Relaxed structures from a DFT study of Si3Ge (P-4m2) with C on 12.5% of the Ge sites (1.5×10²¹ cm⁻³); ordered alloy, periodic array of neutral dopants, at the undoped r2SCAN lattice

They can include metastable forms, forms that only their symmetry keeps from distorting, and reference structures, such as a clean host or a free molecule. Many lattices were held, and may come from another functional.

A doped cell (Ge7Si24C), relaxed in r2SCAN on the undoped crystal's lattice:
{"group": "I-42m", "cell": {"a": 10.99, "c": 10.985}, "sites": [["C", "2a", 0, 0, 0], ["Ge", "2b", 0, 0, 0.5], ["Ge", "4c", 0, 0.5, 0], ["Ge", "8i", 0.2441, 0.2441, 0.9992], ["Si", "8i", 0.1059, 0.1059, 0.108], ["Si", "8i", 0.1281, 0.1281, 0.6279], ["Si", "16j", 0.0014, 0.244, 0.7564], ["Si", "16j", 0.1249, 0.3715, 0.3691]]}
